Relaxed structures from a DFT study of Bi on Al's site at the coherent twin boundary on (111) in Al (Fm-3m)

They can include metastable forms, forms that only their symmetry keeps from distorting, and reference structures, such as a clean host or a free molecule. Many lattices were held, and may come from another functional. Learned potentials proposed many of the starting structures, and made any amorphous part.

A periodic cell with the fault and a point defect at one site (191 Al and 1 Bi atoms), relaxed in r2SCAN:
192
Lattice="8.4618 -4.8854 0 0 9.7708 0 0 0 36.9409" pbc="T T T"
Al 5.641 -3.257 2.225
Al 8.458 -3.256 2.214
Al 4.231 -0.818 2.214
Al 7.044 -0.81 2.215
Al 2.821 1.628 2.212
Al 5.645 1.63 2.214
Al 1.408 4.073 2.214
Al 4.234 4.073 2.214
Al 7.059 4.075 2.215
Al 0 6.514 2.225
Al 2.821 6.505 2.215
Al 1.41 8.953 2.214
Al 7.06 -4.065 4.532
Al 5.631 -1.625 4.532
Al 8.439 -1.615 4.5
Al 1.407 0.813 4.5
Al 4.234 0.813 4.5
Al 7.043 0.821 4.532
Al 2.821 3.26 4.5
Al 5.664 3.27 4.5
Al 1.409 5.689 4.532
Al 4.232 5.689 4.532
Al 0.01 8.146 4.532
Al 2.821 8.116 4.5
Al 2.821 -0.073 6.734
Al 1.347 2.479 6.734
Al 4.294 2.479 6.734
Al 7.028 -2.425 6.833
Al 8.435 0.011 6.833
Al 7.075 2.461 6.833
Al 5.668 4.896 6.833
Al 1.414 7.299 6.833
Al 4.227 7.299 6.833
Al 0.022 0.013 6.855
Al 5.619 0.013 6.855
Al 2.821 4.86 6.855
Al 5.641 -3.257 9.192
Al 8.346 -3.235 9.192
Al 4.27 -0.926 9.192
Al 7.036 -0.805 9.192
Bi 2.821 1.628 9.192
Al 5.757 1.65 9.192
Al 7.067 4.08 9.192
Al 1.333 4.161 9.192
Al 4.308 4.161 9.192
Al 0 6.514 9.192
Al 2.821 6.496 9.192
Al 1.371 8.845 9.192
Al 0.022 0.013 11.528
Al 5.619 0.013 11.528
Al 2.821 4.86 11.528
Al 7.028 -2.425 11.55
Al 2.821 -0.073 11.649
Al 8.435 0.011 11.55
Al 1.347 2.479 11.649
Al 4.294 2.479 11.649
Al 7.075 2.461 11.55
Al 5.668 4.896 11.55
Al 1.414 7.299 11.55
Al 4.227 7.299 11.55
Al 7.06 -4.065 13.852
Al 5.631 -1.625 13.852
Al 8.439 -1.615 13.883
Al 1.407 0.813 13.883
Al 4.234 0.813 13.883
Al 7.043 0.821 13.852
Al 2.821 3.26 13.883
Al 5.664 3.27 13.883
Al 1.409 5.689 13.852
Al 4.232 5.689 13.852
Al 0.01 8.146 13.852
Al 2.821 8.116 13.883
Al 5.641 -3.257 16.158
Al 8.458 -3.256 16.169
Al 4.231 -0.818 16.169
Al 7.044 -0.81 16.168
Al 2.821 1.628 16.171
Al 5.645 1.63 16.169
Al 1.408 4.073 16.169
Al 4.234 4.073 16.169
Al 7.059 4.075 16.168
Al 0 6.514 16.158
Al 2.821 6.505 16.168
Al 1.41 8.953 16.169
Al 7.05 -2.442 18.464
Al 0.001 0 18.466
Al 2.821 -0.001 18.466
Al 5.64 0 18.466
Al 8.461 0.001 18.464
Al 1.409 2.443 18.466
Al 4.232 2.443 18.466
Al 7.053 2.443 18.464
Al 2.821 4.885 18.466
Al 5.642 4.886 18.464
Al 1.41 7.327 18.464
Al 4.231 7.327 18.464
Al 7.051 -4.071 20.761
Al 2.821 -1.629 20.76
Al 5.641 -1.629 20.761
Al 1.41 0.814 20.762
Al 4.231 0.814 20.762
Al 7.052 0.814 20.761
Al 0 3.257 20.76
Al 2.821 3.257 20.762
Al 5.642 3.257 20.76
Al 1.41 5.7 20.761
Al 4.231 5.7 20.761
Al 0 8.142 20.761
Al 5.641 -3.257 23.057
Al 1.41 -0.814 23.058
Al 4.231 -0.814 23.058
Al 7.051 -0.814 23.057
Al 0 1.628 23.058
Al 2.821 1.628 23.06
Al 5.641 1.628 23.058
Al 1.41 4.071 23.058
Al 4.231 4.071 23.058
Al 7.052 4.071 23.057
Al 0 6.514 23.057
Al 2.821 6.513 23.057
Al 4.231 -2.443 25.349
Al 7.051 -2.442 25.349
Al 0 0 25.35
Al 5.641 0 25.35
Al 7.052 2.443 25.349
Al 0 4.885 25.349
Al 2.821 4.886 25.35
Al 5.641 4.885 25.349
Al 1.41 7.328 25.349
Al 2.821 0 25.35
Al 1.41 2.443 25.35
Al 4.231 2.443 25.35
Al 7.052 -4.071 27.662
Al 2.821 -1.628 27.662
Al 5.641 -1.628 27.662
Al 1.41 0.814 27.662
Al 4.231 0.814 27.662
Al 7.051 0.814 27.662
Al 0 3.257 27.662
Al 2.821 3.257 27.662
Al 5.641 3.257 27.662
Al 1.41 5.699 27.662
Al 4.231 5.699 27.662
Al 0 8.143 27.662
Al 4.231 -2.443 29.975
Al 7.051 -2.442 29.975
Al 0 0 29.975
Al 2.821 0 29.974
Al 5.641 0 29.975
Al 1.41 2.443 29.974
Al 4.231 2.443 29.974
Al 7.052 2.443 29.975
Al 0 4.885 29.975
Al 2.821 4.886 29.975
Al 5.641 4.885 29.975
Al 1.41 7.328 29.975
Al 5.641 -3.257 32.267
Al 1.41 -0.814 32.266
Al 4.231 -0.814 32.266
Al 7.051 -0.814 32.267
Al 0 1.628 32.266
Al 2.821 1.628 32.264
Al 5.641 1.628 32.266
Al 1.41 4.071 32.266
Al 4.231 4.071 32.266
Al 7.052 4.071 32.267
Al 0 6.514 32.267
Al 2.821 6.513 32.267
Al 7.051 -4.071 34.563
Al 2.821 -1.629 34.564
Al 5.641 -1.629 34.563
Al 1.41 0.814 34.563
Al 4.231 0.814 34.563
Al 7.052 0.814 34.563
Al 0 3.257 34.564
Al 2.821 3.257 34.563
Al 5.642 3.257 34.564
Al 1.41 5.7 34.563
Al 4.231 5.7 34.563
Al 0 8.142 34.563
Al 7.05 -2.442 36.86
Al 0.001 0 36.859
Al 2.821 -0.001 36.859
Al 5.64 0 36.859
Al 8.461 0.001 36.86
Al 1.409 2.443 36.859
Al 4.232 2.443 36.859
Al 7.053 2.443 36.86
Al 2.821 4.885 36.859
Al 5.642 4.886 36.86
Al 1.41 7.327 36.86
Al 4.231 7.327 36.86

A periodic cell with the fault and a point defect at one site (191 Al and 1 Bi atoms), relaxed in r2SCAN:
192
Lattice="8.4618 -4.8854 0 0 9.7708 0 0 0 36.9409" pbc="T T T"
Al 5.618 -3.243 2.196
Al 1.413 -0.816 2.197
Al 4.223 -0.808 2.228
Al 7.05 -0.824 2.228
Al 0 1.631 2.197
Al 2.844 1.642 2.196
Al 5.65 1.632 2.228
Al 1.412 4.061 2.228
Al 4.239 4.077 2.228
Al 7.049 4.07 2.197
Al 0 6.487 2.196
Al 2.811 6.518 2.228
Al 6.984 -4.032 4.429
Al 1.477 0.853 4.429
Al 0 8.065 4.429
Al 5.617 -1.619 4.535
Al 4.251 0.83 4.535
Al 7.055 0.789 4.535
Al 2.845 3.267 4.535
Al 1.407 5.674 4.535
Al 4.21 5.716 4.535
Al 2.802 -1.618 4.552
Al 0 3.235 4.552
Al 5.66 3.268 4.552
Bi 0 0 6.842
Al 4.231 -2.443 6.87
Al 6.993 -2.342 6.871
Al 2.937 0 6.871
Al 5.641 0 6.868
Al 6.993 2.341 6.871
Al 4.231 2.443 6.87
Al 1.469 2.544 6.871
Al 0 4.885 6.87
Al 2.821 4.885 6.868
Al 5.525 4.886 6.871
Al 1.468 7.227 6.871
Al 5.66 -3.268 9.21
Al 4.25 -0.827 9.225
Al 7.053 -0.791 9.225
Al 2.802 1.617 9.21
Al 5.62 1.618 9.225
Al 1.409 4.094 9.225
Al 4.212 4.058 9.225
Al 0 6.536 9.21
Al 2.841 6.504 9.225
Al 1.463 -0.845 9.318
Al 0 1.689 9.318
Al 6.999 4.041 9.318
Al 4.235 -2.445 11.55
Al 4.227 2.441 11.55
Al 0 4.89 11.55
Al 7.04 -2.433 11.57
Al 0 0 11.569
Al 2.835 0.005 11.57
Al 5.641 0 11.554
Al 7.048 2.428 11.57
Al 1.421 2.453 11.57
Al 2.821 4.885 11.554
Al 5.627 4.89 11.57
Al 1.413 7.313 11.57
Al 7.051 -4.071 13.861
Al 2.823 -1.63 13.855
Al 5.638 -1.628 13.86
Al 1.411 0.814 13.861
Al 4.233 0.817 13.86
Al 7.052 0.811 13.86
Al 0 3.259 13.855
Al 2.824 3.258 13.86
Al 5.639 3.256 13.855
Al 1.409 5.696 13.86
Al 4.228 5.702 13.86
Al 0 8.142 13.861
Al 5.641 -3.257 16.158
Al 1.411 -0.815 16.157
Al 4.231 -0.814 16.159
Al 7.051 -0.814 16.159
Al 0 1.629 16.157
Al 2.821 1.629 16.158
Al 5.641 1.628 16.159
Al 1.411 4.071 16.159
Al 4.231 4.072 16.159
Al 7.051 4.071 16.157
Al 0 6.513 16.158
Al 2.82 6.514 16.159
Al 4.23 -2.442 18.456
Al 7.051 -2.443 18.456
Al 0 0 18.453
Al 2.82 0 18.456
Al 5.641 0 18.456
Al 1.41 2.442 18.456
Al 4.231 2.443 18.456
Al 7.052 2.443 18.456
Al 0 4.885 18.456
Al 2.821 4.885 18.456
Al 5.641 4.886 18.456
Al 1.41 7.328 18.456
Al 5.641 -1.629 20.75
Al 4.231 0.814 20.75
Al 7.052 0.814 20.75
Al 2.821 3.257 20.75
Al 1.41 5.7 20.75
Al 4.231 5.7 20.75
Al 7.052 -4.072 20.75
Al 2.82 -1.628 20.751
Al 1.409 0.814 20.75
Al 0 3.257 20.751
Al 5.641 3.257 20.751
Al 0 8.143 20.75
Al 5.641 -3.257 23.048
Al 1.41 -0.814 23.049
Al 4.231 -0.815 23.048
Al 7.052 -0.814 23.048
Al 0 1.628 23.049
Al 2.821 1.629 23.048
Al 5.641 1.629 23.048
Al 1.41 4.071 23.048
Al 4.231 4.071 23.048
Al 7.052 4.071 23.049
Al 0 6.514 23.048
Al 2.821 6.514 23.048
Al 4.231 -2.443 25.341
Al 7.052 -2.443 25.341
Al 0 0 25.341
Al 2.82 0 25.341
Al 5.641 0 25.34
Al 1.41 2.442 25.341
Al 4.231 2.443 25.341
Al 7.052 2.443 25.341
Al 0 4.886 25.341
Al 2.821 4.885 25.34
Al 5.642 4.886 25.341
Al 1.41 7.329 25.341
Al 7.052 -4.071 27.653
Al 2.821 -1.629 27.653
Al 5.641 -1.628 27.653
Al 1.41 0.814 27.653
Al 4.231 0.814 27.653
Al 7.051 0.814 27.653
Al 0 3.258 27.653
Al 2.82 3.257 27.653
Al 5.641 3.257 27.653
Al 1.41 5.7 27.653
Al 4.231 5.7 27.653
Al 0 8.143 27.653
Al 4.23 -2.442 29.967
Al 7.051 -2.443 29.966
Al 0 0 29.965
Al 2.821 0 29.966
Al 5.641 0 29.967
Al 1.41 2.443 29.966
Al 4.231 2.443 29.967
Al 7.052 2.443 29.966
Al 0 4.885 29.967
Al 2.821 4.885 29.967
Al 5.641 4.886 29.966
Al 1.41 7.328 29.966
Al 5.641 -3.257 32.26
Al 1.411 -0.814 32.258
Al 4.231 -0.814 32.258
Al 7.051 -0.814 32.258
Al 0 1.629 32.258
Al 2.821 1.629 32.26
Al 5.641 1.628 32.258
Al 1.411 4.071 32.258
Al 4.231 4.072 32.258
Al 7.051 4.071 32.258
Al 0 6.514 32.26
Al 2.82 6.513 32.258
Al 7.05 -4.07 34.558
Al 2.82 -1.628 34.556
Al 5.64 -1.628 34.559
Al 1.411 0.815 34.558
Al 4.232 0.815 34.559
Al 7.051 0.813 34.559
Al 0 3.257 34.556
Al 2.822 3.258 34.559
Al 5.642 3.257 34.556
Al 1.41 5.698 34.559
Al 4.23 5.7 34.559
Al 0 8.141 34.558
Al 4.223 -2.438 36.852
Al 7.049 -2.44 36.852
Al 0 0 36.851
Al 2.824 0.001 36.852
Al 5.641 0 36.864
Al 1.413 2.445 36.852
Al 4.239 2.447 36.852
Al 7.051 2.439 36.852
Al 0 4.876 36.852
Al 2.821 4.885 36.864
Al 5.638 4.886 36.852
Al 1.411 7.325 36.852

A periodic cell with the fault and a point defect at one site (191 Al and 1 Bi atoms), relaxed in r2SCAN:
192
Lattice="8.4618 -4.8854 0 0 9.7708 0 0 0 36.9409" pbc="T T T"
Al 8.399 -3.221 2.131
Al 2.883 1.665 2.131
Al 1.41 8.884 2.131
Al 5.621 -3.242 2.23
Al 4.212 -0.803 2.247
Al 7.028 -0.804 2.23
Al 5.661 1.644 2.23
Al 1.41 4.049 2.247
Al 4.254 4.081 2.23
Al 7.07 4.082 2.247
Al 0.003 6.489 2.23
Al 2.817 6.489 2.23
Al 5.641 -1.628 4.568
Al 8.404 -1.528 4.568
Bi 1.41 0.814 4.579
Al 4.346 0.814 4.568
Al 7.051 0.814 4.566
Al 8.404 3.157 4.568
Al 5.642 3.257 4.568
Al 2.878 3.357 4.568
Al 1.41 5.699 4.568
Al 4.231 5.7 4.566
Al 6.936 5.699 4.568
Al 2.879 8.042 4.568
Al 4.256 -2.454 6.9
Al 7.072 -2.454 6.883
Al 5.664 -0.016 6.9
Al 4.211 2.431 6.883
Al 7.026 2.432 6.9
Al 0.003 4.913 6.9
Al 2.817 4.913 6.9
Al 5.619 4.869 6.9
Al 1.41 7.351 6.883
Al 2.888 -0.039 7.01
Al 1.41 2.52 7.01
Al 8.394 4.847 7.01
Al 7.06 -0.818 9.223
Al 5.634 1.622 9.223
Al 8.46 1.638 9.223
Al 4.222 4.068 9.223
Al 2.822 6.523 9.223
Al 5.649 6.508 9.223
Al 8.46 -3.256 9.257
Al 4.254 -0.828 9.253
Al 2.823 1.63 9.257
Al 1.41 4.098 9.253
Al 7.028 4.058 9.253
Al 1.41 8.954 9.257
Al 7.047 -2.44 11.553
Al 2.824 -0.002 11.563
Al 5.646 0.002 11.553
Al 8.458 0.003 11.553
Al 1.41 2.446 11.563
Al 4.236 2.445 11.553
Al 7.051 2.438 11.553
Al 2.824 4.888 11.553
Al 5.637 4.887 11.553
Al 8.459 4.884 11.563
Al 1.41 7.323 11.553
Al 4.232 7.324 11.553
Al 7.051 -4.07 13.85
Al 8.461 -1.628 13.85
Al 4.232 0.815 13.85
Al 2.822 3.257 13.85
Al 0 8.141 13.85
Al 2.82 8.141 13.85
Al 5.64 -1.628 13.85
Al 1.41 0.814 13.853
Al 7.051 0.814 13.852
Al 5.642 3.257 13.85
Al 1.41 5.699 13.85
Al 4.231 5.7 13.852
Al 5.641 -3.257 16.15
Al 1.41 -0.815 16.149
Al 4.23 -0.814 16.149
Al 7.052 -0.814 16.15
Al 0 1.629 16.149
Al 2.821 1.629 16.149
Al 5.641 1.628 16.15
Al 1.41 4.07 16.149
Al 4.231 4.071 16.15
Al 7.053 4.072 16.149
Al 0 6.514 16.15
Al 2.821 6.514 16.15
Al 4.231 -2.443 18.445
Al 7.051 -2.443 18.444
Al 0.001 0 18.446
Al 2.82 0 18.446
Al 5.641 0 18.445
Al 1.41 2.442 18.446
Al 4.231 2.443 18.444
Al 7.051 2.442 18.445
Al 0 4.886 18.445
Al 2.821 4.886 18.445
Al 5.641 4.886 18.445
Al 1.41 7.328 18.444
Al 7.052 -4.071 20.74
Al 2.82 -1.628 20.74
Al 5.641 -1.629 20.74
Al 1.41 0.814 20.74
Al 4.231 0.814 20.74
Al 7.051 0.814 20.74
Al 0 3.257 20.74
Al 2.821 3.257 20.74
Al 5.641 3.257 20.74
Al 1.41 5.7 20.74
Al 4.231 5.7 20.74
Al 0 8.142 20.74
Al 5.641 -3.257 23.038
Al 1.41 -0.815 23.038
Al 4.23 -0.814 23.038
Al 7.051 -0.814 23.038
Al 0 1.629 23.038
Al 2.821 1.629 23.038
Al 5.642 1.629 23.038
Al 1.41 4.07 23.038
Al 4.231 4.071 23.038
Al 7.052 4.072 23.038
Al 0 6.513 23.038
Al 2.82 6.513 23.038
Al 4.231 -2.443 25.331
Al 7.051 -2.443 25.331
Al 0 0 25.33
Al 2.82 0 25.33
Al 5.641 0 25.331
Al 1.41 2.442 25.33
Al 4.231 2.443 25.331
Al 7.051 2.443 25.331
Al 0 4.886 25.331
Al 2.821 4.886 25.331
Al 5.641 4.885 25.331
Al 1.41 7.328 25.331
Al 7.052 -4.071 27.644
Al 2.82 -1.628 27.644
Al 5.641 -1.628 27.645
Al 1.41 0.814 27.642
Al 4.23 0.814 27.644
Al 7.051 0.814 27.645
Al 0 3.257 27.644
Al 2.82 3.257 27.644
Al 5.642 3.257 27.645
Al 1.41 5.699 27.645
Al 4.231 5.7 27.645
Al 0 8.143 27.644
Al 4.231 -2.443 29.956
Al 7.051 -2.443 29.957
Al 0 0 29.956
Al 2.821 0 29.956
Al 5.641 0 29.956
Al 1.41 2.443 29.956
Al 4.231 2.443 29.957
Al 7.052 2.442 29.956
Al 0 4.885 29.956
Al 2.821 4.885 29.956
Al 5.641 4.886 29.956
Al 1.41 7.328 29.957
Al 5.639 -3.256 32.251
Al 8.46 -3.256 32.251
Al 4.231 -0.814 32.25
Al 7.05 -0.813 32.251
Al 2.822 1.629 32.251
Al 5.643 1.629 32.251
Al 1.41 4.071 32.25
Al 4.232 4.072 32.251
Al 7.052 4.071 32.25
Al 0 6.512 32.251
Al 2.821 6.512 32.251
Al 1.41 8.955 32.251
Al 7.048 -4.07 34.549
Al 5.634 -1.624 34.549
Al 8.459 -1.626 34.549
Al 1.41 0.814 34.547
Al 4.234 0.815 34.549
Al 2.823 3.259 34.549
Al 5.649 3.261 34.549
Al 1.41 5.691 34.549
Al -0.001 8.139 34.549
Al 2.821 8.139 34.549
Al 7.051 0.814 34.56
Al 4.231 5.7 34.56
Al 7.03 -2.43 36.835
Al 2.823 -0.001 36.834
Al 1.41 2.445 36.834
Al 4.252 2.455 36.835
Al 8.46 4.884 36.834
Al 1.41 7.304 36.835
Al 5.634 0.006 36.863
Al 8.461 -0.009 36.863
Al 7.06 2.446 36.863
Al 2.822 4.876 36.863
Al 5.649 4.891 36.863
Al 4.222 7.332 36.863

A periodic cell with the fault and a point defect at one site (191 Al and 1 Bi atoms), relaxed in r2SCAN:
192
Lattice="8.4618 -4.8854 0 0 9.7708 0 0 0 36.9409" pbc="T T T"
Al 5.641 -3.257 2.261
Al 8.346 -3.258 2.261
Al 4.289 -0.914 2.261
Al 7.053 -0.815 2.261
Bi 2.821 1.628 2.262
Al 5.757 1.628 2.261
Al 7.05 4.071 2.261
Al 1.353 4.172 2.261
Al 4.288 4.172 2.261
Al 0 6.514 2.261
Al 2.821 6.515 2.261
Al 1.352 8.857 2.261
Al 2.821 -1.607 4.582
Al 5.664 -1.638 4.6
Al 7.071 0.799 4.6
Al 0.019 3.246 4.582
Al 5.622 3.246 4.582
Al 8.439 3.247 4.6
Al 1.414 5.725 4.6
Al 4.228 5.725 4.6
Al 7.032 5.684 4.6
Al 1.346 0.777 4.7
Al 4.295 0.777 4.7
Al 2.821 3.331 4.7
Al 4.232 -2.433 6.902
Al 7.059 -2.449 6.902
Al 2.821 -0.002 6.933
Al 5.663 -0.013 6.933
Al 1.408 2.444 6.933
Al 4.233 2.444 6.933
Al 7.044 2.437 6.902
Al 0.009 4.882 6.902
Al 2.821 4.91 6.933
Al 5.632 4.882 6.902
Al 8.44 4.873 6.933
Al 1.409 7.338 6.902
Al 5.641 -3.257 9.225
Al 8.459 -3.259 9.236
Al 4.234 -0.816 9.236
Al 7.058 -0.818 9.236
Al 2.821 1.628 9.239
Al 5.644 1.627 9.236
Al 1.411 4.074 9.236
Al 4.231 4.074 9.236
Al 7.045 4.067 9.236
Al 0 6.514 9.225
Al 2.821 6.522 9.236
Al 1.407 8.955 9.236
Al 4.232 -2.443 11.549
Al 7.051 -2.444 11.549
Al -0.001 0 11.548
Al 5.642 0 11.548
Al 7.052 2.442 11.549
Al 0.001 4.886 11.549
Al 2.821 4.886 11.548
Al 5.641 4.886 11.549
Al 1.409 7.328 11.549
Al 2.821 -0.001 11.55
Al 1.41 2.443 11.55
Al 4.231 2.443 11.55
Al 7.051 -4.071 13.844
Al 2.821 -1.629 13.842
Al 5.642 -1.629 13.844
Al 1.41 0.814 13.843
Al 4.232 0.814 13.843
Al 7.052 0.814 13.844
Al 0 3.257 13.842
Al 2.821 3.258 13.843
Al 5.642 3.257 13.842
Al 1.41 5.7 13.844
Al 4.231 5.7 13.844
Al -0.001 8.142 13.844
Al 5.641 -3.257 16.14
Al 1.411 -0.814 16.141
Al 4.231 -0.814 16.141
Al 7.052 -0.814 16.141
Al 0 1.629 16.141
Al 2.821 1.628 16.142
Al 5.641 1.629 16.141
Al 1.41 4.071 16.141
Al 4.231 4.071 16.141
Al 7.051 4.071 16.141
Al 0 6.514 16.14
Al 2.821 6.514 16.141
Al 4.231 -2.443 18.436
Al 7.051 -2.443 18.436
Al 0 0 18.436
Al 2.821 0.001 18.437
Al 5.641 0 18.436
Al 1.411 2.442 18.437
Al 4.23 2.442 18.437
Al 7.052 2.443 18.436
Al 0 4.886 18.436
Al 2.821 4.885 18.436
Al 5.641 4.886 18.436
Al 1.41 7.328 18.436
Al 7.051 -4.071 20.732
Al 2.821 -1.628 20.732
Al 5.641 -1.629 20.732
Al 1.41 0.814 20.732
Al 4.231 0.814 20.732
Al 7.052 0.814 20.732
Al 0 3.257 20.732
Al 2.821 3.257 20.732
Al 5.641 3.257 20.732
Al 1.41 5.7 20.732
Al 4.231 5.7 20.732
Al 0 8.142 20.732
Al 5.641 -3.257 23.03
Al 1.41 -0.814 23.03
Al 4.231 -0.814 23.03
Al 7.051 -0.814 23.03
Al 0 1.628 23.03
Al 2.821 1.628 23.029
Al 5.641 1.628 23.03
Al 1.41 4.071 23.03
Al 4.231 4.071 23.03
Al 7.051 4.071 23.03
Al 0 6.514 23.03
Al 2.821 6.514 23.03
Al 4.231 -2.443 25.323
Al 7.051 -2.443 25.323
Al 0 0 25.323
Al 2.821 0.001 25.322
Al 5.642 0 25.323
Al 1.411 2.442 25.322
Al 4.23 2.442 25.322
Al 7.052 2.442 25.323
Al 0 4.886 25.323
Al 2.821 4.886 25.323
Al 5.641 4.886 25.323
Al 1.41 7.328 25.323
Al 7.051 -4.071 27.635
Al 2.821 -1.628 27.635
Al 5.641 -1.629 27.635
Al 1.41 0.814 27.635
Al 4.231 0.814 27.635
Al 7.052 0.815 27.635
Al 0.001 3.257 27.635
Al 2.821 3.258 27.635
Al 5.641 3.257 27.635
Al 1.41 5.7 27.635
Al 4.231 5.7 27.635
Al 0 8.142 27.635
Al 7.05 -2.442 29.95
Al 0 0 29.948
Al 2.821 -0.001 29.949
Al 5.641 0 29.948
Al 8.461 0.001 29.95
Al 1.41 2.443 29.949
Al 4.232 2.443 29.949
Al 7.053 2.443 29.95
Al 2.821 4.885 29.948
Al 5.642 4.886 29.95
Al 1.41 7.327 29.95
Al 4.231 7.327 29.95
Al 8.459 -3.256 32.242
Al 4.231 -0.817 32.242
Al 7.044 -0.81 32.241
Al 2.821 1.628 32.24
Al 5.644 1.629 32.242
Al 1.408 4.073 32.242
Al 4.233 4.073 32.242
Al 7.059 4.076 32.241
Al 2.821 6.505 32.241
Al 1.41 8.954 32.242
Al 5.641 -3.257 32.253
Al 0 6.514 32.253
Al 8.44 -1.616 34.531
Al 1.408 0.813 34.529
Al 4.233 0.813 34.529
Al 2.821 3.26 34.529
Al 5.663 3.269 34.531
Al 2.821 8.117 34.531
Al 7.059 -4.065 34.559
Al 5.632 -1.624 34.559
Al 7.044 0.82 34.559
Al 1.409 5.69 34.559
Al 4.232 5.69 34.559
Al 0.009 8.146 34.559
Al 2.821 -0.071 36.763
Al 1.349 2.478 36.763
Al 4.293 2.478 36.763
Al 7.032 -2.428 36.865
Al 0.018 0.01 36.882
Al 5.623 0.01 36.882
Al 8.44 0.01 36.865
Al 7.071 2.457 36.865
Al 2.821 4.864 36.882
Al 5.663 4.895 36.865
Al 1.413 7.304 36.865
Al 4.228 7.304 36.865

A periodic cell with the fault and a point defect at one site (191 Al and 1 Bi atoms), relaxed in r2SCAN:
192
Lattice="8.4618 -4.8854 0 0 9.7708 0 0 0 36.9409" pbc="T T T"
Al 5.66 -3.268 2.277
Al 4.251 -0.829 2.293
Al 7.054 -0.789 2.293
Al 2.802 1.618 2.277
Al 5.618 1.618 2.293
Al 1.408 4.096 2.293
Al 4.21 4.056 2.293
Al 0 6.535 2.277
Al 2.844 6.504 2.293
Al 1.473 -0.85 2.395
Al 0 1.701 2.395
Al 6.989 4.035 2.395
Al 7.049 -4.07 4.631
Al 2.842 -1.641 4.63
Al 5.649 -1.632 4.602
Al 1.413 0.816 4.631
Al 4.224 0.809 4.602
Al 7.051 0.823 4.602
Al 5.62 3.245 4.63
Al 0 3.282 4.63
Al 2.812 3.253 4.602
Al 1.411 5.709 4.602
Al 4.238 5.694 4.602
Al 0 8.139 4.631
Al 4.239 -2.447 6.915
Al 7.051 -2.439 6.915
Al 0 0 6.916
Al 2.824 -0.001 6.915
Al 5.641 0 6.904
Al 1.411 2.447 6.915
Al 4.223 2.438 6.915
Al 7.048 2.44 6.915
Al 0 4.894 6.915
Al 2.821 4.885 6.904
Al 5.637 4.884 6.915
Al 1.413 7.326 6.915
Al 5.642 -3.257 9.228
Al 1.411 -0.815 9.227
Al 4.233 -0.815 9.227
Al 7.051 -0.812 9.227
Al 0 1.63 9.227
Al 2.82 1.628 9.228
Al 5.64 1.627 9.227
Al 1.41 4.073 9.227
Al 4.229 4.07 9.227
Al 7.051 4.071 9.227
Al 0 6.514 9.228
Al 2.822 6.513 9.227
Al 4.231 -2.443 11.542
Al 7.052 -2.443 11.542
Al 0 0 11.539
Al 2.821 0 11.542
Al 5.641 0 11.542
Al 1.41 2.443 11.542
Al 4.231 2.443 11.542
Al 7.051 2.443 11.542
Al 0 4.886 11.542
Al 2.821 4.885 11.542
Al 5.641 4.885 11.542
Al 1.41 7.328 11.542
Al 7.052 -4.072 13.834
Al 2.821 -1.628 13.834
Al 5.641 -1.629 13.834
Al 1.409 0.814 13.834
Al 4.231 0.815 13.834
Al 7.052 0.814 13.834
Al 0 3.257 13.834
Al 2.821 3.257 13.834
Al 5.641 3.257 13.834
Al 1.41 5.7 13.834
Al 4.231 5.7 13.834
Al 0 8.143 13.834
Al 5.641 -3.257 16.131
Al 1.41 -0.814 16.132
Al 4.231 -0.814 16.131
Al 7.051 -0.814 16.131
Al 0 1.628 16.132
Al 2.821 1.629 16.131
Al 5.641 1.628 16.131
Al 1.41 4.071 16.131
Al 4.231 4.071 16.131
Al 7.052 4.071 16.132
Al 0 6.514 16.131
Al 2.82 6.514 16.131
Al 4.231 -2.443 18.427
Al 7.052 -2.443 18.427
Al 0 0 18.427
Al 2.82 0 18.427
Al 5.641 0 18.427
Al 1.41 2.442 18.427
Al 4.231 2.443 18.427
Al 7.052 2.443 18.427
Al 0 4.885 18.427
Al 2.821 4.885 18.427
Al 5.642 4.885 18.427
Al 1.41 7.329 18.427
Al 7.052 -4.071 20.722
Al 2.821 -1.629 20.723
Al 5.641 -1.628 20.723
Al 1.41 0.814 20.722
Al 4.231 0.814 20.723
Al 7.051 0.814 20.723
Al 0 3.257 20.723
Al 2.82 3.257 20.723
Al 5.641 3.257 20.723
Al 1.41 5.7 20.723
Al 4.231 5.7 20.723
Al 0 8.143 20.722
Al 5.641 -3.257 23.02
Al 1.409 -0.814 23.02
Al 4.231 -0.814 23.02
Al 7.052 -0.814 23.02
Al 0 1.627 23.02
Al 2.821 1.628 23.02
Al 5.641 1.629 23.02
Al 1.41 4.071 23.02
Al 4.231 4.071 23.02
Al 7.052 4.072 23.02
Al 0 6.514 23.02
Al 2.821 6.514 23.02
Al 4.231 -2.443 25.312
Al 7.051 -2.443 25.312
Al 0 0 25.315
Al 2.821 0 25.312
Al 5.641 0 25.312
Al 1.41 2.443 25.312
Al 4.231 2.443 25.312
Al 7.052 2.443 25.312
Al 0 4.885 25.312
Al 2.821 4.885 25.312
Al 5.641 4.886 25.312
Al 1.41 7.328 25.312
Al 7.051 -4.071 27.627
Al 2.82 -1.628 27.626
Al 5.64 -1.627 27.627
Al 1.411 0.815 27.627
Al 4.233 0.815 27.627
Al 7.051 0.812 27.627
Al 0 3.257 27.626
Al 2.822 3.258 27.627
Al 5.642 3.257 27.626
Al 1.41 5.698 27.627
Al 4.229 5.701 27.627
Al 0 8.141 27.627
Al 4.223 -2.438 29.939
Al 7.048 -2.44 29.939
Al 0 0 29.938
Al 2.824 0.001 29.939
Al 5.641 0 29.95
Al 1.413 2.445 29.939
Al 4.239 2.447 29.939
Al 7.051 2.439 29.939
Al 0 4.877 29.939
Al 2.821 4.885 29.95
Al 5.637 4.887 29.939
Al 1.411 7.324 29.939
Al 5.62 -3.245 32.224
Al 1.413 -0.816 32.222
Al 0 1.631 32.222
Al 2.842 1.641 32.224
Al 7.049 4.07 32.222
Al 0 6.489 32.224
Al 4.224 -0.809 32.252
Al 7.051 -0.823 32.252
Al 5.649 1.632 32.252
Al 1.411 4.062 32.252
Al 4.238 4.076 32.252
Al 2.812 6.518 32.252
Al 6.989 -4.035 34.459
Al 1.473 0.85 34.459
Al 0 8.07 34.459
Al 2.802 -1.618 34.577
Al 5.618 -1.618 34.561
Al 4.251 0.829 34.561
Al 7.054 0.789 34.561
Al 0 3.235 34.577
Al 2.844 3.267 34.561
Al 5.66 3.268 34.577
Al 1.408 5.674 34.561
Al 4.21 5.715 34.561
Al 4.231 -2.443 36.897
Al 6.993 -2.342 36.897
Bi 0 0 36.897
Al 2.937 0 36.897
Al 5.641 0 36.897
Al 6.993 2.342 36.897
Al 4.231 2.443 36.897
Al 1.468 2.543 36.897
Al 0 4.885 36.897
Al 2.821 4.885 36.897
Al 5.525 4.885 36.897
Al 1.468 7.228 36.897
